Relaxed point defects in Ga8SbAs7 (F-43m)

Each is one defect in a periodic cell, named by the atoms that it adds and removes. Nearby atoms may have rearranged, and its site needn't be the most stable one. Unless it was free, the lattice is the bulk crystal's, which may come from another functional.

One Sb vacancy (As56Ga64Sb7, charge +3), relaxed in r2SCAN:
127
Lattice="-11.4559 0 11.4559 0 11.4559 11.4559 -11.4559 11.4559 0" pbc="T T T"
As -2.866 2.868 0.04
Sb -5.724 5.729 0.012
As -8.587 8.588 0.045
As -2.867 0.04 2.867
As -5.734 2.867 2.868
As -0.04 2.869 2.866
As -8.583 5.716 2.872
As -2.868 5.732 2.868
As -11.412 8.587 2.871
As -5.719 8.582 2.871
As -8.587 11.411 2.869
Ga -4.299 4.297 4.299
Ga -7.153 7.151 4.302
Ga -10.033 10.032 4.355
Ga -12.876 12.876 4.352
Sb -5.729 0.013 5.728
As -8.587 2.868 5.721
As -2.868 2.867 5.734
Sb -11.443 5.727 5.732
As -5.726 5.721 5.727
Sb -0.013 5.73 5.722
As -14.318 8.595 5.734
As -8.583 8.582 5.736
As -2.871 8.583 5.719
Sb -5.727 11.441 5.727
As -8.595 14.318 5.733
As -11.453 11.455 5.754
Ga -7.155 4.299 7.155
Ga -9.979 7.22 7.222
Ga -4.301 7.152 7.153
Ga -12.889 10.026 7.171
Ga -7.219 9.979 7.219
Ga -15.691 12.934 7.219
Ga -10.023 12.891 7.172
Ga -12.932 15.693 7.217
As -8.59 0.042 8.589
As -11.414 2.87 8.587
As -5.721 2.868 8.587
As -14.317 5.735 8.594
As -8.586 5.732 8.586
As -2.871 5.717 8.584
As -17.178 8.596 8.594
As -11.455 8.597 8.595
As -5.736 8.582 8.583
As -0.044 8.589 8.586
As -2.869 11.412 8.586
As -14.315 11.457 8.595
As -8.594 11.455 8.594
As -11.457 14.318 8.594
As -5.734 14.318 8.594
As -8.596 17.18 8.595
Ga -10.037 4.356 10.035
Ga -12.889 7.174 10.023
Ga -7.222 7.221 9.978
Ga -15.74 10.026 10.023
Ga -9.975 9.978 9.974
Ga -4.354 10.034 10.033
Ga -18.558 12.876 10.035
Ga -12.935 12.939 9.975
Ga -7.172 12.891 10.023
Ga -15.694 15.693 9.978
Ga -10.023 15.742 10.023
Ga -12.879 18.559 10.033
As -8.589 2.869 11.412
Sb -5.733 5.728 11.442
As -2.871 8.588 11.411
As -11.457 5.757 11.456
As -14.315 8.597 11.456
As -8.596 8.597 11.454
As -17.158 11.454 11.459
Sb -11.455 11.457 11.455
As -5.754 11.456 11.452
As -14.317 14.318 11.454
As -8.595 14.317 11.456
As -11.455 17.16 11.455
Ga -12.875 4.353 12.875
Ga -15.689 7.221 12.933
Ga -10.023 7.174 12.888
Ga -18.558 10.033 12.88
Ga -12.935 9.978 12.935
Ga -7.171 10.025 12.888
Ga -15.739 12.89 12.887
Ga -9.975 12.938 12.934
Ga -4.352 12.876 12.876
Ga -12.888 15.742 12.887
Ga -7.217 15.692 12.932
Ga -10.033 18.558 12.881
Ga -18.654 15.715 12.964
Ga -15.717 18.652 12.963
Ga -21.221 13.144 13.145
Ga -13.145 21.219 13.145
As -8.594 5.735 14.317
As -11.457 8.597 14.314
As -5.734 8.595 14.318
As -14.317 11.455 14.316
As -8.596 11.457 14.314
As -17.178 14.318 14.316
As -11.455 14.317 14.316
As -14.318 17.178 14.317
Ga -12.933 7.221 15.688
Ga -15.691 9.978 15.69
Ga -10.023 10.026 15.739
Ga -12.888 12.89 15.738
Ga -7.22 12.934 15.69
Ga -18.652 12.966 15.714
Ga -21.403 15.716 15.714
Ga -9.979 15.692 15.693
Ga -12.964 18.652 15.717
Ga -15.716 21.405 15.716
Ga -15.761 15.763 15.76
Ga -18.608 18.609 15.761
As -8.595 8.596 17.177
As -11.459 11.455 17.156
As -14.317 14.318 17.176
As -17.185 17.185 17.184
Ga -12.879 10.034 18.558
Ga -10.036 12.877 18.556
Ga -18.608 15.763 18.608
Ga -15.762 18.609 18.607
Ga -15.715 12.966 18.651
Ga -12.965 15.716 18.652
Ga -21.405 18.655 18.652
Ga -18.654 21.406 18.654
Ga -13.145 13.144 21.22
Ga -21.224 21.221 21.224
Ga -15.714 15.716 21.402
Ga -18.654 18.655 21.404

Sb in place of one Ga atom (As56Ga63Sb9, charge +2), relaxed in r2SCAN:
128
Lattice="-11.4559 0 11.4559 0 11.4559 11.4559 -11.4559 11.4559 0" pbc="T T T"
As -0.072 2.958 2.946
As -2.868 5.734 2.871
As -5.712 8.577 2.875
As -8.484 11.374 2.974
Ga -4.306 4.293 4.294
Ga -7.156 7.143 4.298
Ga -10.071 9.976 4.358
Ga -12.927 12.839 4.35
Sb -5.734 0.003 5.728
As -8.59 2.865 5.724
As -2.869 2.87 5.737
As -5.722 5.726 5.728
Sb -0.016 5.728 5.729
As -14.323 8.591 5.736
As -8.577 8.577 5.745
As -2.861 8.59 5.728
Sb -5.719 11.434 5.737
As -11.455 11.454 5.75
As -8.591 14.322 5.755
Ga -7.155 4.298 7.147
Ga -9.989 7.213 7.214
Ga -4.296 7.157 7.158
Ga -12.897 10.02 7.172
Ga -7.218 9.973 7.232
Ga -15.697 12.928 7.212
Ga -10.028 12.884 7.183
Ga -12.937 15.692 7.226
As -5.717 2.872 8.586
As -14.324 5.732 8.596
As -8.583 5.736 8.587
As -17.184 8.591 8.598
As -11.452 8.599 8.597
As -5.726 8.59 8.594
As -0.003 8.578 8.581
As -2.874 11.449 8.582
As -14.316 11.462 8.598
As -8.593 11.454 8.603
As -11.457 14.317 8.601
As -5.736 14.314 8.599
As -14.318 17.182 8.593
As -8.599 17.178 8.601
Ga -10.083 4.356 9.979
Ga -12.898 7.177 10.018
Ga -7.217 7.227 9.978
Ga -15.741 10.02 10.019
Ga -9.976 9.978 9.981
Ga -4.313 10.032 10.036
Ga -18.558 12.841 9.984
Ga -12.934 12.936 9.982
Ga -7.166 12.888 10.039
Ga -15.685 15.695 9.975
Ga -10.025 15.745 10.036
Ga -12.878 18.599 10.034
Sb -0.14 11.332 11.317
As -8.507 2.96 11.377
Sb -5.73 5.726 11.443
As -11.461 5.757 11.452
As -14.315 8.6 11.462
As -8.592 8.6 11.457
As -2.877 8.577 11.452
As -17.162 11.454 11.458
Sb -11.452 11.459 11.463
As -5.736 11.455 11.459
As -14.313 14.32 11.458
As -8.595 14.316 11.464
As -2.892 14.329 11.453
As -11.455 17.174 11.459
Sb -5.737 17.178 11.467
As -8.59 20.029 11.461
Ga -12.931 4.352 12.829
Ga -18.557 9.977 12.842
Ga -15.695 7.211 12.924
Ga -10.027 7.18 12.885
Ga -12.933 9.979 12.94
Ga -7.165 10.035 12.892
Sb -21.445 12.901 12.915
Ga -15.732 12.885 12.885
Ga -9.971 12.942 12.945
Ga -4.32 12.884 12.885
Ga -12.878 15.747 12.891
Ga -7.221 15.691 12.944
Ga -10.028 18.59 12.886
Ga -18.628 15.744 13.002
Ga -15.708 18.66 12.959
Ga -12.991 21.378 13
As -8.587 5.756 14.328
As -11.454 8.599 14.32
As -5.732 8.597 14.319
As -14.312 11.456 14.322
As -8.595 11.461 14.321
As -2.882 11.455 14.327
As -17.158 14.324 14.325
As -11.452 14.317 14.322
As -5.734 14.317 14.322
As -14.314 17.18 14.319
As -8.592 17.176 14.324
As -11.454 20.03 14.326
Ga -12.935 7.226 15.692
Ga -15.681 9.972 15.693
Ga -7.217 12.938 15.697
Ga -21.37 15.746 15.745
Ga -9.973 15.693 15.696
Ga -12.953 18.657 15.718
Ga -15.714 21.417 15.719
Ga -10.023 10.034 15.751
Ga -12.877 12.888 15.752
Ga -18.614 13.001 15.755
Ga -15.743 15.771 15.77
Ga -18.599 18.629 15.773
As -8.595 8.597 17.184
As -11.454 11.457 17.18
As -14.316 14.317 17.18
As -17.185 17.183 17.191
Sb -11.452 17.179 17.181
Ga -12.877 10.031 18.601
Ga -10.025 12.887 18.593
Ga -18.605 15.767 18.631
Ga -15.759 18.614 18.618
Ga -15.704 12.961 18.666
Ga -12.959 15.718 18.657
Ga -21.411 18.66 18.662
Ga -18.658 21.417 18.664
As -8.588 11.459 20.033
As -11.459 14.33 20.022
Ga -12.994 13.014 21.375
Ga -15.722 15.718 21.415
Ga -18.658 18.654 21.42
Ga -21.37 21.379 21.38

Ga in place of one As atom (As55Ga65Sb8, charge -2), relaxed in r2SCAN:
128
Lattice="-11.4559 0 11.4559 0 11.4559 11.4559 -11.4559 11.4559 0" pbc="T T T"
Sb -0.005 -0.001 0.004
As -8.588 8.59 0
As -2.869 0 2.868
As -11.456 8.589 2.87
Ga -4.295 4.298 4.294
Ga -7.157 7.16 4.297
Ga -10.029 10.033 4.296
Ga -12.878 12.88 4.296
As -5.727 5.726 5.727
As -14.312 8.595 5.745
As -8.593 8.593 5.73
As -11.453 11.454 5.732
As -14.317 14.317 5.73
As -8.595 14.313 5.747
Ga -12.886 10.024 7.138
Ga -10.023 12.888 7.136
Ga -7.16 4.297 7.16
Ga -9.982 7.21 7.209
Ga -4.297 7.16 7.157
Ga -7.209 9.983 7.211
Ga -15.703 12.929 7.209
Ga -12.93 15.703 7.209
As -8.593 -0.001 8.593
As -14.326 5.75 8.584
As -8.594 5.73 8.595
As -17.17 8.594 8.597
As -11.46 8.592 8.594
As -5.729 8.593 8.593
As -0.003 8.592 8.589
As -14.318 11.45 8.592
As -8.593 11.459 8.595
As -17.182 14.316 8.595
As -11.452 14.317 8.592
As -5.75 14.319 8.59
As -14.318 17.182 8.594
As -8.604 17.171 8.604
Ga -10.033 4.296 10.033
Ga -12.891 7.13 10.019
Ga -7.208 7.21 9.983
Ga -15.774 10.023 10.022
Ga -9.965 9.965 9.967
Ga -4.296 10.035 10.03
Ga -18.617 12.881 10.035
Ga -12.942 12.942 9.966
Ga -7.133 12.89 10.021
Ga -15.7 15.701 9.98
Ga -10.025 15.771 10.025
Ga -12.881 18.618 10.033
As -14.313 8.594 11.448
As -11.455 5.734 11.456
As -8.592 8.591 11.462
As -2.87 8.589 11.457
As -17.18 11.453 11.457
Sb -11.449 11.458 11.451
As -5.733 11.455 11.453
As -20.045 14.324 11.463
As -14.316 14.316 11.458
As -8.591 14.316 11.452
Sb -17.181 17.182 11.467
As -11.453 17.182 11.454
Ga -12.88 4.298 12.878
Ga -10.017 7.13 12.892
Ga -15.699 7.213 12.927
Ga -18.616 10.034 12.883
Ga -12.936 9.969 12.938
Ga -7.134 10.021 12.889
Ga -21.429 12.941 12.944
Ga -15.773 12.887 12.885
Ga -9.963 12.942 12.943
Ga -4.296 12.881 12.876
Ga -7.209 15.702 12.931
Ga -12.881 15.772 12.882
Ga -10.031 18.618 12.881
Ga -12.946 21.424 12.946
Ga -18.667 15.697 12.967
Ga -15.698 18.669 12.964
As -11.454 2.872 14.325
As -14.317 5.733 14.316
As -8.585 5.746 14.326
As -17.18 8.594 14.317
As -11.447 8.593 14.314
As -5.744 8.591 14.318
As -8.591 11.448 14.319
As -20.04 11.462 14.328
As -14.312 11.459 14.312
As -17.161 14.313 14.318
As -11.457 14.316 14.316
As -5.73 14.317 14.317
As -14.306 17.166 14.307
As -8.593 17.182 14.318
Ga -12.926 7.212 15.7
Ga -15.697 9.983 15.697
Ga -7.208 12.928 15.703
Ga -18.663 12.963 15.704
Ga -21.402 15.698 15.699
Ga -9.98 15.701 15.7
Ga -12.962 18.669 15.698
Ga -15.696 21.401 15.696
Ga -10.021 10.022 15.775
Ga -12.884 12.886 15.774
Ga -15.803 15.816 15.802
Ga -18.55 18.557 15.823
As -14.317 8.594 17.179
As -8.596 8.593 17.171
Sb -17.179 11.46 17.184
As -11.455 11.453 17.18
As -14.317 14.315 17.157
As -8.594 14.316 17.181
Sb -22.903 17.183 17.185
Ga -17.179 17.169 17.183
Sb -11.466 17.182 17.182
Sb -17.182 22.895 17.183
Ga -15.819 18.562 18.549
Ga -12.884 10.035 18.616
Ga -10.035 12.882 18.617
Ga -18.566 15.821 18.559
Ga -15.7 12.969 18.665
Ga -12.968 15.699 18.667
Ga -21.41 18.673 18.673
Ga -18.674 21.406 18.674
As -14.329 11.463 20.039
As -11.464 14.326 20.044
Ga -12.945 12.942 21.428
Ga -15.7 15.702 21.398
Ga -18.67 18.67 21.409
Ga -21.431 21.427 21.43
As -14.328 14.329 22.906
Sb -17.184 17.183 22.904

Ga in place of one Sb atom (As56Ga65Sb7, charge -2), relaxed in r2SCAN:
128
Lattice="-11.4559 0 11.4559 0 11.4559 11.4559 -11.4559 11.4559 0" pbc="T T T"
As -2.868 5.727 2.865
As -5.739 8.597 2.862
Ga -4.303 4.299 4.302
Ga -7.161 7.157 4.3
Ga -10.025 10.025 4.26
Ga -12.891 12.891 4.272
As -5.733 5.727 5.73
As -8.599 8.599 5.721
As -2.865 8.596 5.736
As -11.457 11.455 5.715
As -14.318 14.319 5.727
Sb -11.453 17.182 5.729
Ga -12.881 10.031 7.149
Ga -10.03 12.883 7.146
Ga -7.161 4.297 7.159
Ga -9.966 7.206 7.203
Ga -4.303 7.156 7.159
Ga -7.208 9.964 7.204
Ga -15.708 12.948 7.207
Ga -12.95 15.708 7.209
As -8.596 5.728 8.593
As -11.453 8.588 8.589
As -5.726 8.598 8.595
As -14.324 11.46 8.588
As -8.588 11.454 8.586
As -17.186 14.319 8.596
As -11.459 14.324 8.586
As -14.315 17.191 8.598
Ga -10.022 4.267 10.02
Ga -12.88 7.149 10.033
Ga -7.206 7.206 9.964
Ga -15.761 10.03 10.031
Ga -9.968 9.971 9.967
Ga -4.265 10.024 10.023
Ga -18.641 12.889 10.023
Ga -12.941 12.943 9.969
Ga -7.147 12.882 10.029
Ga -15.705 15.707 9.964
Ga -10.028 15.765 10.027
Ga -12.885 18.647 10.025
As -11.457 5.71 11.456
As -14.325 8.586 11.461
As -8.591 8.587 11.452
As -17.197 11.454 11.454
Sb -11.457 11.453 11.456
As -5.717 11.454 11.456
As -20.066 14.298 11.473
As -14.324 14.322 11.451
As -8.588 14.323 11.457
Sb -17.182 17.184 11.462
As -11.455 17.192 11.454
Sb -5.73 17.181 11.45
As -14.297 20.068 11.478
Ga -11.449 22.899 11.453
Ga -21.568 12.816 12.804
Ga -12.817 21.57 12.811
Ga -12.895 4.27 12.893
Ga -10.034 7.148 12.88
Ga -15.712 7.207 12.949
Ga -18.651 10.024 12.886
Ga -12.945 9.969 12.944
Ga -7.15 10.031 12.88
Ga -15.764 12.88 12.88
Ga -9.97 12.943 12.94
Ga -4.274 12.892 12.89
Ga -18.682 15.685 12.918
Ga -7.211 15.709 12.948
Ga -12.881 15.763 12.881
Ga -10.027 18.65 12.883
Ga -15.684 18.683 12.918
As -11.462 8.586 14.324
As -20.077 11.483 14.289
As -14.326 11.451 14.325
As -8.59 11.46 14.323
As -22.896 14.298 14.302
As -17.192 14.317 14.318
As -11.453 14.321 14.323
As -5.73 14.32 14.316
As -20.049 17.175 14.316
As -14.32 17.19 14.319
As -8.601 17.193 14.313
As -17.177 20.047 14.318
As -11.483 20.071 14.292
As -14.306 22.898 14.305
Ga -12.951 7.207 15.71
Ga -15.709 9.963 15.707
Ga -18.682 12.915 15.684
Ga -7.208 12.948 15.707
Ga -21.448 15.687 15.685
Ga -15.749 15.749 15.749
Ga -9.965 15.707 15.703
Ga -18.616 18.616 15.748
Ga -12.918 18.684 15.682
Ga -15.684 21.445 15.683
Ga -10.032 10.03 15.761
Ga -12.881 12.879 15.764
Sb -17.185 11.461 17.184
As -11.455 11.453 17.198
As -20.046 14.32 17.174
As -14.319 14.317 17.192
As -8.598 14.319 17.184
As -17.179 17.186 17.179
Sb -11.464 17.183 17.18
As -20.047 20.046 17.188
As -14.318 20.047 17.175
Sb -17.183 22.904 17.181
Ga -12.889 10.023 18.649
Ga -10.023 12.89 18.641
Ga -18.612 15.752 18.611
Ga -15.747 18.616 18.616
Ga -15.684 12.915 18.682
Ga -12.917 15.683 18.682
Ga -21.446 18.68 18.678
Ga -18.679 21.443 18.679
As -17.174 14.319 20.045
As -20.044 17.19 20.043
As -14.317 17.174 20.049
As -17.188 20.046 20.046
As -14.292 11.479 20.077
As -11.475 14.295 20.068
As -22.885 20.067 20.07
As -20.059 22.895 20.059
Ga -15.685 15.686 21.448
Ga -18.679 18.68 21.445
Ga -21.548 21.563 21.546
Ga -12.805 12.81 21.569
As -14.302 14.297 22.896
As -20.071 20.068 22.881
